Relaxed crystal structures

Rb2HgSiTe4 (I-42m), relaxed in HSE06:
{"group": "I-42m", "cell": {"a": 8.906, "c": 7.344}, "sites": [["Rb", "4c", 0, 0.5, 0], ["Hg", "2a", 0, 0, 0], ["Si", "2b", 0, 0, 0.5], ["Te", "8i", 0.1574, 0.1574, 0.2847]]}

HgIn2SiTe4 (I-42m), relaxed in HSE06:
{"group": "I-42m", "cell": {"a": 8.478, "c": 7.04}, "sites": [["In", "4c", 0, 0.5, 0], ["Hg", "2a", 0, 0, 0], ["Si", "2b", 0, 0, 0.5], ["Te", "8i", 0.17, 0.17, 0.2853]]}

Ba2HgCdTe4 (I-42m), relaxed in HSE06:
{"group": "I-42m", "cell": {"a": 8.282, "c": 7.831}, "sites": [["Ba", "4c", 0, 0.5, 0], ["Hg", "2a", 0, 0, 0], ["Cd", "2b", 0, 0, 0.5], ["Te", "8i", 0.1817, 0.1817, 0.25]]}

K2HgSiTe4 (I-42m), relaxed in HSE06:
{"group": "I-42m", "cell": {"a": 8.646, "c": 7.275}, "sites": [["K", "4c", 0, 0.5, 0], ["Hg", "2a", 0, 0, 0], ["Si", "2b", 0, 0, 0.5], ["Te", "8i", 0.1631, 0.1631, 0.2849]]}
